Relaxed point defects in SrDy3Si4 (P21/m)

Each is one defect in a periodic cell, named by the atoms that it adds and removes. Nearby atoms may have rearranged, and its site needn't be the most stable one. Unless it was free, the lattice is the bulk crystal's, which may come from another functional.

One Sr vacancy (Dy24Si32Sr7), relaxed in r2SCAN:
63
Lattice="2.1577 7.731 -5.3343 4.3153 0 -10.6686 -6.8967 0 -26.6715" pbc="T T T"
Si -0.136 6.757 -36.461
Sr -2.572 4.77 -35.829
Dy -0.129 6.758 -33.462
Si -2.28 0.966 -32.632
Si -2.286 4.842 -32.646
Si -2.284 6.783 -31.155
Si 1.984 6.762 -31.192
Si -2.294 2.906 -31.126
Sr -4.712 0.966 -30.478
Dy -0.127 4.844 -30.468
Sr -4.729 4.894 -30.495
Dy 1.951 6.762 -28.162
Dy -2.287 2.905 -28.127
Dy -2.32 6.782 -28.143
Si -0.171 0.966 -27.464
Si -0.193 4.843 -27.464
Si -4.399 0.966 -27.308
Si -4.443 4.822 -27.312
Si -0.174 2.902 -25.858
Si -0.192 6.766 -25.862
Si -4.442 2.881 -25.821
Dy 1.938 4.835 -25.185
Dy -2.253 0.966 -25.146
Dy -2.285 4.82 -25.134
Dy 4.031 6.772 -22.866
Dy -4.477 2.882 -22.808
Dy -0.207 2.902 -22.828
Dy -0.209 6.762 -22.829
Si 1.918 4.839 -22.156
Si -2.354 0.966 -22.14
Si -2.351 4.821 -22.129
Si 1.922 6.765 -20.553
Si -2.35 2.898 -20.527
Si 1.908 2.902 -20.549
Dy -0.223 0.966 -19.852
Dy -0.22 4.829 -19.851
Dy 4.04 4.825 -19.875
Dy -4.446 0.966 -19.799
Dy -2.366 2.902 -17.495
Dy 1.873 2.892 -17.532
Dy 1.844 6.754 -17.548
Si 4.043 4.822 -16.874
Si -0.235 0.966 -16.824
Si -0.24 4.825 -16.822
Si 3.967 6.763 -15.392
Si 4.048 2.902 -15.328
Si -0.235 2.899 -15.218
Si -0.25 6.761 -15.215
Dy -2.372 0.966 -14.519
Dy 1.887 0.966 -14.539
Dy 1.883 4.838 -14.541
Dy -0.314 2.909 -12.214
Sr 4.358 6.817 -12.245
Sr 4.291 2.822 -12.05
Si 1.797 0.966 -11.55
Si -2.412 0.966 -11.488
Si 1.885 4.842 -11.539
Si 1.809 2.901 -10.058
Si 1.891 6.762 -9.993
Dy -0.315 0.966 -9.221
Sr 2.2 2.847 -6.911
Sr 2.134 6.842 -6.716
Si -0.257 0.966 -6.195

One Dy vacancy (Dy23Si32Sr8), relaxed in r2SCAN:
63
Lattice="2.1577 7.731 -5.3343 4.3153 0 -10.6686 -6.8967 0 -26.6715" pbc="T T T"
Si -0.123 6.759 -36.482
Sr -2.55 0.966 -35.824
Sr -2.551 4.842 -35.829
Dy -0.143 6.764 -33.47
Si -2.286 0.966 -32.671
Si -2.306 4.845 -32.674
Si 1.974 6.762 -31.192
Si -2.281 2.905 -31.148
Si -2.296 6.766 -31.149
Sr -4.677 0.966 -30.518
Sr -4.709 4.822 -30.494
Dy -0.137 4.835 -30.481
Dy 1.948 6.77 -28.156
Dy -2.301 2.9 -28.136
Dy -2.302 6.76 -28.137
Si -0.193 0.966 -27.466
Si -0.181 4.833 -27.46
Si -4.475 0.966 -27.348
Si -4.464 4.819 -27.34
Si -0.184 2.902 -25.857
Si -0.179 6.763 -25.856
Si -4.454 2.898 -25.814
Dy 1.952 4.829 -25.178
Dy -2.298 0.966 -25.148
Dy -2.295 4.829 -25.146
Dy -4.459 2.903 -22.802
Dy -0.209 2.894 -22.822
Dy -0.207 6.765 -22.828
Dy 4.033 6.794 -22.802
Si 1.922 4.828 -22.157
Si -2.341 0.966 -22.128
Si -2.339 4.831 -22.126
Si 1.948 6.78 -20.575
Si -2.336 2.901 -20.521
Si 1.923 2.905 -20.542
Dy 4.035 4.818 -19.886
Dy -4.449 0.966 -19.811
Dy -0.209 0.966 -19.834
Dy -0.206 4.835 -19.844
Dy 1.888 6.795 -17.556
Dy -2.364 2.899 -17.493
Dy 1.875 2.87 -17.468
Si 4.038 4.844 -16.878
Si -0.257 0.966 -16.814
Si -0.235 4.835 -16.823
Si 4.023 2.931 -15.393
Si 4.006 6.741 -15.319
Si -0.209 2.884 -15.241
Si -0.234 6.758 -15.208
Dy 1.877 4.846 -14.551
Dy -2.402 0.966 -14.511
Sr 4.245 2.847 -12.22
Dy -0.27 2.868 -12.222
Sr 4.306 6.752 -12.179
Si -2.386 0.966 -11.485
Si 1.88 4.82 -11.544
Si 1.869 0.966 -11.381
Si 1.865 6.733 -10.058
Si 1.849 2.923 -9.984
Dy -0.301 0.966 -9.173
Sr 2.087 6.817 -6.886
Sr 2.148 2.912 -6.845
Si -0.249 0.966 -6.189

One Si vacancy (Dy24Si31Sr8), relaxed in r2SCAN:
63
Lattice="2.1577 7.731 -5.3343 4.3153 0 -10.6686 -6.8967 0 -26.6715" pbc="T T T"
Si -0.105 6.705 -36.542
Sr -2.537 4.85 -35.84
Sr -2.558 0.966 -35.747
Dy -0.137 6.763 -33.484
Si -2.286 4.89 -32.647
Si -2.262 2.959 -31.207
Si 1.97 6.771 -31.192
Si -2.305 6.808 -31.145
Sr -4.64 0.966 -30.543
Sr -4.695 4.814 -30.506
Dy -0.15 4.853 -30.473
Dy 1.942 6.771 -28.155
Dy -2.294 2.9 -28.15
Dy -2.298 6.699 -28.117
Si -0.186 0.966 -27.476
Si -0.178 4.825 -27.459
Si -4.459 0.966 -27.32
Si -4.444 4.773 -27.313
Si -0.188 2.892 -25.858
Si -4.463 2.856 -25.811
Si -0.192 6.766 -25.85
Dy 1.939 4.835 -25.182
Dy -2.297 0.966 -25.132
Dy -2.308 4.811 -25.139
Dy 4.037 6.766 -22.861
Dy -0.216 2.892 -22.82
Dy -4.456 2.964 -22.783
Dy -0.211 6.765 -22.831
Si 1.917 4.832 -22.156
Si -2.396 0.966 -22.131
Si -2.336 4.839 -22.125
Si -2.35 2.898 -20.515
Si 1.919 2.899 -20.546
Si 1.916 6.766 -20.549
Dy -4.515 0.966 -19.862
Dy 4.035 4.838 -19.878
Dy -0.219 0.966 -19.847
Dy -0.219 4.829 -19.848
Dy -2.368 2.898 -17.497
Dy 1.88 2.897 -17.527
Dy 1.869 6.764 -17.528
Si 4.031 4.839 -16.872
Si -0.238 0.966 -16.82
Si -0.241 4.832 -16.822
Si 4.042 2.896 -15.342
Si 4.039 6.766 -15.334
Si -0.242 2.898 -15.214
Si -0.238 6.765 -15.212
Dy -2.374 0.966 -14.515
Dy 1.883 0.966 -14.542
Dy 1.877 4.826 -14.544
Dy -0.288 2.899 -12.194
Sr 4.287 2.882 -12.179
Sr 4.274 6.704 -12.186
Si -2.403 0.966 -11.482
Si 1.87 0.966 -11.52
Si 1.873 4.824 -11.538
Si 1.881 2.898 -9.999
Si 1.884 6.768 -10.008
Dy -0.269 0.966 -9.2
Sr 2.116 2.959 -6.852
Sr 2.129 6.782 -6.844
Si -0.248 0.966 -6.207
